Relaxed structures from a DFT study of GeCl4 adsorbed on bare NiAl(110)

They can include metastable forms and reference structures, such as a clean host or a free molecule. Learned potentials proposed many of the starting structures, and made any amorphous part.

A slab (Al32Cl4GeNi32), relaxed in r2SCAN+rVV10 with the first 32 atoms held:
69
Lattice="11.4299 0 0 -5.7149 8.0822 0 0 0 27" pbc="T T F"
Al 1.429 0 5
Al 4.286 0 5
Al 7.144 0 5
Al 10.001 0 5
Ni 0 2.021 5
Ni 2.857 2.021 5
Ni 5.715 2.021 5
Ni 8.572 2.021 5
Al -1.429 4.041 5
Al 1.429 4.041 5
Al 4.286 4.041 5
Al 7.144 4.041 5
Ni -2.857 6.062 5
Ni 0 6.062 5
Ni 2.857 6.062 5
Ni 5.715 6.062 5
Ni 0 0 7.021
Ni 2.857 0 7.021
Ni 5.715 0 7.021
Ni 8.572 0 7.021
Al -1.429 2.021 7.021
Al 1.429 2.021 7.021
Al 4.286 2.021 7.021
Al 7.144 2.021 7.021
Ni -2.857 4.041 7.021
Ni 0 4.041 7.021
Ni 2.857 4.041 7.021
Ni 5.715 4.041 7.021
Al -4.286 6.062 7.021
Al -1.429 6.062 7.021
Al 1.429 6.062 7.021
Al 4.286 6.062 7.021
Al 1.429 0 9.04
Al 4.287 0 9.042
Al 7.143 0 9.042
Al 10 0 9.042
Ni -0.001 2.021 9.012
Ni 2.857 2.021 9.013
Ni 5.715 2.021 9.015
Ni 8.572 2.021 9.014
Al -1.429 4.041 9.042
Al 1.428 4.041 9.043
Al 4.286 4.041 9.042
Al 7.144 4.041 9.043
Ni -2.857 6.061 9.014
Ni 0 6.061 9.015
Ni 2.856 6.061 9.013
Ni 5.715 6.061 9.012
Ni 5.714 -0.001 10.949
Ni -2.857 4.042 10.948
Ni 0 4.04 10.948
Ni 2.857 4.039 10.947
Ni 5.715 4.041 10.948
Ni -5.712 8.081 10.945
Ni -2.859 8.081 10.944
Ni 2.856 8.081 10.946
Al -1.429 2.021 11.14
Al 1.427 2.02 11.14
Al 4.286 2.019 11.142
Al 7.145 2.021 11.144
Al -1.427 6.061 11.14
Al 1.429 6.06 11.145
Al 4.285 6.059 11.137
Al 7.142 6.06 11.14
Cl 1.76 1.87 14.68
Cl -3.589 6.501 14.735
Cl 4.682 7.907 14.7
Ge 0.95 0.048 15.406
Cl 0.954 0.081 17.521

A slab (Al32Cl4GeNi32), relaxed in r2SCAN+rVV10 with the first 32 atoms held:
69
Lattice="11.4299 0 0 -5.7149 8.0822 0 0 0 27" pbc="T T F"
Al 1.429 0 5
Al 4.286 0 5
Al 7.144 0 5
Al 10.001 0 5
Ni 0 2.021 5
Ni 2.857 2.021 5
Ni 5.715 2.021 5
Ni 8.572 2.021 5
Al -1.429 4.041 5
Al 1.429 4.041 5
Al 4.286 4.041 5
Al 7.144 4.041 5
Ni -2.857 6.062 5
Ni 0 6.062 5
Ni 2.857 6.062 5
Ni 5.715 6.062 5
Ni 0 0 7.021
Ni 2.857 0 7.021
Ni 5.715 0 7.021
Ni 8.572 0 7.021
Al -1.429 2.021 7.021
Al 1.429 2.021 7.021
Al 4.286 2.021 7.021
Al 7.144 2.021 7.021
Ni -2.857 4.041 7.021
Ni 0 4.041 7.021
Ni 2.857 4.041 7.021
Ni 5.715 4.041 7.021
Al -4.286 6.062 7.021
Al -1.429 6.062 7.021
Al 1.429 6.062 7.021
Al 4.286 6.062 7.021
Al 1.428 0 9.041
Al 4.287 -0.001 9.042
Al 7.143 0 9.041
Al 10.001 0.001 9.043
Ni -0.001 2.021 9.014
Ni 2.858 2.02 9.013
Ni 5.716 2.02 9.012
Ni 8.572 2.02 9.014
Al -1.429 4.041 9.043
Al 1.428 4.041 9.042
Al 4.287 4.041 9.041
Al 7.143 4.041 9.044
Ni -2.857 6.062 9.012
Ni -0.001 6.062 9.014
Ni 2.858 6.062 9.014
Ni 5.715 6.062 9.013
Ni 0.001 0.001 10.948
Ni 2.856 0.002 10.945
Ni 5.714 0.001 10.947
Ni 8.571 0 10.947
Ni -2.858 4.042 10.947
Ni 0 4.042 10.948
Ni 2.861 4.043 10.944
Ni 5.71 4.042 10.952
Al 1.427 2.023 11.139
Al 4.286 2.019 11.138
Al 7.144 2.019 11.14
Al 10 2.021 11.144
Al -4.285 6.064 11.137
Al -1.43 6.063 11.144
Al 1.426 6.063 11.138
Al 4.286 6.066 11.139
Cl 6.267 4.082 14.637
Cl 3.548 1.949 14.666
Cl 3.065 5.381 14.783
Ge 4.314 3.787 15.399
Cl 4.375 3.72 17.513

A slab (Al32Cl4GeNi32), relaxed in r2SCAN+rVV10 with the first 32 atoms held:
69
Lattice="11.4299 0 0 -5.7149 8.0822 0 0 0 27" pbc="T T F"
Al 1.429 0 5
Al 4.286 0 5
Al 7.144 0 5
Al 10.001 0 5
Ni 0 2.021 5
Ni 2.857 2.021 5
Ni 5.715 2.021 5
Ni 8.572 2.021 5
Al -1.429 4.041 5
Al 1.429 4.041 5
Al 4.286 4.041 5
Al 7.144 4.041 5
Ni -2.857 6.062 5
Ni 0 6.062 5
Ni 2.857 6.062 5
Ni 5.715 6.062 5
Ni 0 0 7.021
Ni 2.857 0 7.021
Ni 5.715 0 7.021
Ni 8.572 0 7.021
Al -1.429 2.021 7.021
Al 1.429 2.021 7.021
Al 4.286 2.021 7.021
Al 7.144 2.021 7.021
Ni -2.857 4.041 7.021
Ni 0 4.041 7.021
Ni 2.857 4.041 7.021
Ni 5.715 4.041 7.021
Al -4.286 6.062 7.021
Al -1.429 6.062 7.021
Al 1.429 6.062 7.021
Al 4.286 6.062 7.021
Al 1.429 0 9.042
Al 4.286 0 9.042
Al 7.144 0.001 9.043
Al 10.001 0 9.042
Ni 0 2.02 9.013
Ni 2.858 2.02 9.012
Ni 5.716 2.02 9.014
Ni 8.572 2.021 9.015
Al -1.43 4.041 9.042
Al 1.429 4.041 9.04
Al 4.287 4.041 9.042
Al 7.145 4.041 9.042
Ni -2.858 6.062 9.015
Ni 0 6.062 9.014
Ni 2.858 6.062 9.012
Ni 5.716 6.062 9.013
Ni 0 0.002 10.947
Ni 2.857 0.001 10.948
Ni 8.572 0 10.948
Ni -2.857 4.041 10.949
Ni 0.002 4.041 10.943
Ni 2.854 4.041 10.945
Ni 5.717 4.042 10.946
Ni 0 8.081 10.947
Al -1.43 2.021 11.141
Al 1.43 2.02 11.14
Al 4.287 2.019 11.138
Al 7.142 2.02 11.144
Al -4.287 6.063 11.145
Al -1.43 6.062 11.141
Al 1.43 6.063 11.139
Al 4.287 6.064 11.137
Cl 0.936 2.243 14.686
Cl 3.881 4.059 14.676
Cl 0.842 5.713 14.709
Ge 1.89 4.001 15.392
Cl 1.891 3.986 17.507

A slab (Al32Cl4GeNi32), relaxed in r2SCAN+rVV10 with the first 32 atoms held:
69
Lattice="11.4299 0 0 -5.7149 8.0822 0 0 0 27" pbc="T T F"
Al 1.429 0 5
Al 4.286 0 5
Al 7.144 0 5
Al 10.001 0 5
Ni 0 2.021 5
Ni 2.857 2.021 5
Ni 5.715 2.021 5
Ni 8.572 2.021 5
Al -1.429 4.041 5
Al 1.429 4.041 5
Al 4.286 4.041 5
Al 7.144 4.041 5
Ni -2.857 6.062 5
Ni 0 6.062 5
Ni 2.857 6.062 5
Ni 5.715 6.062 5
Ni 0 0 7.021
Ni 2.857 0 7.021
Ni 5.715 0 7.021
Ni 8.572 0 7.021
Al -1.429 2.021 7.021
Al 1.429 2.021 7.021
Al 4.286 2.021 7.021
Al 7.144 2.021 7.021
Ni -2.857 4.041 7.021
Ni 0 4.041 7.021
Ni 2.857 4.041 7.021
Ni 5.715 4.041 7.021
Al -4.286 6.062 7.021
Al -1.429 6.062 7.021
Al 1.429 6.062 7.021
Al 4.286 6.062 7.021
Al 4.266 0.009 9.004
Ni -0.014 2.015 8.995
Ni 8.592 2.02 9.002
Al -1.429 4.043 8.996
Al 1.421 4.045 9.038
Al 7.151 4.037 9.031
Ni -2.854 6.07 8.985
Ni 0 6.056 9.031
Al -4.288 8.08 9.012
Al 1.438 8.073 9.016
Al 4.296 8.068 9.024
Ni 5.727 2.016 9.073
Ni 2.839 2.053 9.054
Al 4.29 4.034 9.068
Ni 2.861 6.038 9.114
Ni 5.703 6.04 9.082
Ni 0.022 0.007 10.918
Ni 2.853 0.022 10.928
Ni -2.797 4.035 10.898
Ni -0.062 4.04 10.903
Ni -0.034 8.077 10.864
Ni 2.871 8.069 10.91
Ni 2.805 4.031 11.022
Ni 5.777 4.066 10.955
Al 1.387 2.004 11.12
Al 4.276 1.994 11.127
Al 7.202 1.972 11.135
Al -4.233 6.084 11.107
Al -1.465 6.083 11.117
Al 10.002 2 11.163
Al 1.364 6.114 11.211
Al 4.328 6.103 11.262
Cl 5.844 2.75 12.973
Ge 2.779 4.346 13.232
Cl 1.099 5.862 13.71
Cl 4.432 5.933 13.733
Cl 2.745 3.135 15.012

A slab (Al32Cl4GeNi32), relaxed in rev-vdW-DF2 with the first 32 atoms held:
69
Lattice="11.5225 0 0 -5.7612 8.1476 0 0 0 27.2187" pbc="T T F"
Al 1.441 0 5.04
Al 4.321 0 5.04
Al 7.202 0 5.04
Al 10.082 0 5.04
Ni 0 2.037 5.04
Ni 2.88 2.037 5.04
Ni 5.761 2.037 5.04
Ni 8.641 2.037 5.04
Al -1.441 4.074 5.04
Al 1.441 4.074 5.04
Al 4.321 4.074 5.04
Al 7.202 4.074 5.04
Ni -2.88 6.111 5.04
Ni 0 6.111 5.04
Ni 2.88 6.111 5.04
Ni 5.761 6.111 5.04
Ni 0 0 7.078
Ni 2.88 0 7.078
Ni 5.761 0 7.078
Ni 8.641 0 7.078
Al -1.441 2.037 7.078
Al 1.441 2.037 7.078
Al 4.321 2.037 7.078
Al 7.202 2.037 7.078
Ni -2.88 4.074 7.078
Ni 0 4.074 7.078
Ni 2.88 4.074 7.078
Ni 5.761 4.074 7.078
Al -4.321 6.111 7.078
Al -1.441 6.111 7.078
Al 1.441 6.111 7.078
Al 4.321 6.111 7.078
Al 1.441 0 9.119
Al 4.321 0 9.118
Al 7.201 0 9.119
Al 10.082 0 9.118
Ni 0 2.037 9.082
Ni 2.881 2.037 9.081
Ni 5.762 2.036 9.083
Ni 8.641 2.037 9.084
Al -1.442 4.074 9.117
Al 1.44 4.074 9.114
Al 4.322 4.074 9.118
Al 7.202 4.074 9.118
Ni -2.881 6.111 9.084
Ni -0.001 6.111 9.083
Ni 2.881 6.111 9.081
Ni 5.762 6.112 9.082
Ni 0 0.001 11.041
Ni 2.88 0 11.041
Ni 8.642 0 11.042
Ni -2.88 4.074 11.042
Ni 0.001 4.074 11.034
Ni 2.877 4.074 11.035
Ni 5.763 4.074 11.04
Ni 0 8.146 11.041
Al -1.441 2.037 11.241
Al 1.441 2.036 11.241
Al 4.322 2.035 11.24
Al 7.2 2.036 11.246
Al -4.322 6.112 11.246
Al -1.442 6.111 11.242
Al 1.441 6.111 11.241
Al 4.322 6.112 11.239
Cl 0.906 2.241 14.761
Cl 3.88 4.077 14.759
Cl 0.812 5.751 14.791
Ge 1.868 4.017 15.489
Cl 1.866 3.997 17.629

A slab (Al32Cl4GeNi32), relaxed in vdW-DF2 with the first 32 atoms held:
69
Lattice="11.7522 0 0 -5.8761 8.3101 0 0 0 27.7614" pbc="T T F"
Al 1.469 0 5.141
Al 4.407 0 5.141
Al 7.346 0 5.141
Al 10.283 0 5.141
Ni 0 2.078 5.141
Ni 2.938 2.078 5.141
Ni 5.876 2.078 5.141
Ni 8.814 2.078 5.141
Al -1.469 4.155 5.141
Al 1.469 4.155 5.141
Al 4.407 4.155 5.141
Al 7.346 4.155 5.141
Ni -2.938 6.233 5.141
Ni 0 6.233 5.141
Ni 2.938 6.233 5.141
Ni 5.876 6.233 5.141
Ni 0 0 7.219
Ni 2.938 0 7.219
Ni 5.876 0 7.219
Ni 8.814 0 7.219
Al -1.469 2.078 7.219
Al 1.469 2.078 7.219
Al 4.407 2.078 7.219
Al 7.346 2.078 7.219
Ni -2.938 4.155 7.219
Ni 0 4.155 7.219
Ni 2.938 4.155 7.219
Ni 5.876 4.155 7.219
Al -4.407 6.233 7.219
Al -1.469 6.233 7.219
Al 1.469 6.233 7.219
Al 4.407 6.233 7.219
Al 1.469 0 9.312
Al 4.407 0 9.311
Al 7.345 0 9.312
Al 10.283 0 9.311
Ni -0.001 2.076 9.253
Ni 2.939 2.077 9.251
Ni 5.878 2.076 9.253
Ni 8.813 2.076 9.254
Al -1.473 4.155 9.308
Al 1.468 4.155 9.305
Al 4.411 4.155 9.309
Al 7.346 4.155 9.311
Ni -2.939 6.233 9.254
Ni -0.002 6.233 9.254
Ni 2.939 6.233 9.25
Ni 5.878 6.234 9.253
Ni 0 0.002 11.279
Ni 2.938 0.001 11.278
Ni -2.938 4.155 11.28
Ni -0.002 4.155 11.266
Ni 2.935 4.155 11.264
Ni 5.88 4.155 11.277
Ni 0 8.307 11.28
Ni 2.938 8.308 11.279
Al 1.469 2.078 11.483
Al 4.409 2.076 11.477
Al 7.344 2.076 11.484
Al 10.281 2.077 11.481
Al -4.407 6.234 11.484
Al -1.471 6.233 11.482
Al 1.469 6.232 11.482
Al 4.408 6.234 11.477
Cl 1.114 2.249 15.02
Cl 4.153 4.195 15.076
Cl 0.958 5.875 15.065
Ge 2.065 4.098 15.828
Cl 2.03 4.067 18.031

A slab (Al32Cl4GeNi32), relaxed in rev-vdW-DF2 with the first 32 atoms held:
69
Lattice="11.5225 0 0 -5.7612 8.1476 0 0 0 27.2187" pbc="T T F"
Al 1.441 0 5.04
Al 4.321 0 5.04
Al 7.202 0 5.04
Al 10.082 0 5.04
Ni 0 2.037 5.04
Ni 2.88 2.037 5.04
Ni 5.761 2.037 5.04
Ni 8.641 2.037 5.04
Al -1.441 4.074 5.04
Al 1.441 4.074 5.04
Al 4.321 4.074 5.04
Al 7.202 4.074 5.04
Ni -2.88 6.111 5.04
Ni 0 6.111 5.04
Ni 2.88 6.111 5.04
Ni 5.761 6.111 5.04
Ni 0 0 7.078
Ni 2.88 0 7.078
Ni 5.761 0 7.078
Ni 8.641 0 7.078
Al -1.441 2.037 7.078
Al 1.441 2.037 7.078
Al 4.321 2.037 7.078
Al 7.202 2.037 7.078
Ni -2.88 4.074 7.078
Ni 0 4.074 7.078
Ni 2.88 4.074 7.078
Ni 5.761 4.074 7.078
Al -4.321 6.111 7.078
Al -1.441 6.111 7.078
Al 1.441 6.111 7.078
Al 4.321 6.111 7.078
Al 1.44 0.014 9.118
Al 4.313 0.026 9.097
Al 7.207 0.004 9.118
Ni -0.004 2.046 9.101
Ni 5.772 2.037 9.114
Ni 8.652 2.039 9.055
Al -1.458 4.082 9.075
Al 1.44 4.083 9.126
Al 4.331 4.093 9.097
Al 7.22 4.082 9.082
Ni -2.887 6.138 9.083
Ni 0.004 6.134 9.124
Ni 5.779 6.114 9.062
Al 4.317 8.142 9.083
Ni 2.862 2.064 9.216
Ni 2.863 6.091 9.161
Ni 8.675 0 11.02
Ni 11.486 0.012 11.011
Ni -0.062 4.076 10.977
Ni 5.832 4.099 11
Ni 8.631 4.082 11.025
Ni -2.911 8.138 11.037
Ni 0.014 8.139 11.028
Ni 2.923 4.103 11.102
Al -1.476 6.064 11.15
Al 7.254 2.048 11.2
Al 10.046 2.044 11.228
Al 4.378 2.136 11.177
Al 4.373 6.14 11.201
Al 1.361 2.026 11.33
Al -4.327 6.134 11.252
Al 1.413 6.152 11.353
Cl 4.396 0.681 12.974
Ge 2.696 4.097 13.35
Cl 1.226 2.23 13.78
Cl 1.24 5.945 13.826
Cl 3.935 4.089 15.154

A slab (Al32Cl4GeNi32), relaxed in vdW-DF2 with the first 32 atoms held:
69
Lattice="11.7522 0 0 -5.8761 8.3101 0 0 0 27.7614" pbc="T T F"
Al 1.469 0 5.141
Al 4.407 0 5.141
Al 7.346 0 5.141
Al 10.283 0 5.141
Ni 0 2.078 5.141
Ni 2.938 2.078 5.141
Ni 5.876 2.078 5.141
Ni 8.814 2.078 5.141
Al -1.469 4.155 5.141
Al 1.469 4.155 5.141
Al 4.407 4.155 5.141
Al 7.346 4.155 5.141
Ni -2.938 6.233 5.141
Ni 0 6.233 5.141
Ni 2.938 6.233 5.141
Ni 5.876 6.233 5.141
Ni 0 0 7.219
Ni 2.938 0 7.219
Ni 5.876 0 7.219
Ni 8.814 0 7.219
Al -1.469 2.078 7.219
Al 1.469 2.078 7.219
Al 4.407 2.078 7.219
Al 7.346 2.078 7.219
Ni -2.938 4.155 7.219
Ni 0 4.155 7.219
Ni 2.938 4.155 7.219
Ni 5.876 4.155 7.219
Al -4.407 6.233 7.219
Al -1.469 6.233 7.219
Al 1.469 6.233 7.219
Al 4.407 6.233 7.219
Ni 8.817 2.081 9.2
Ni -2.941 6.23 9.2
Al 7.352 0.005 9.265
Al 10.28 0.005 9.266
Ni 0.029 2.085 9.299
Ni 2.935 2.092 9.337
Ni 5.846 2.085 9.306
Al -1.484 4.158 9.258
Al 1.476 4.157 9.318
Al 4.4 4.154 9.318
Al 7.361 4.153 9.257
Ni 0.03 6.226 9.305
Ni 2.942 6.219 9.337
Ni 5.847 6.226 9.299
Al -4.404 8.306 9.266
Al -1.476 8.306 9.265
Ni 0 0.001 11.179
Ni 2.936 0.018 11.199
Ni 5.877 0 11.173
Ni -2.938 4.156 11.234
Ni -0.086 4.152 11.19
Ni 5.964 4.159 11.189
Ni 2.941 8.293 11.199
Ni 2.938 4.155 11.335
Al 7.402 2.065 11.423
Al 10.23 2.065 11.429
Al -4.352 6.247 11.429
Al -1.525 6.246 11.423
Al 1.441 2.067 11.671
Al 4.432 2.066 11.662
Al 1.444 6.246 11.665
Al 4.436 6.245 11.67
Cl 1.063 2.034 13.936
Cl 4.837 2.044 13.924
Ge 2.939 4.155 13.87
Cl 1.045 6.268 13.928
Cl 4.817 6.276 13.935
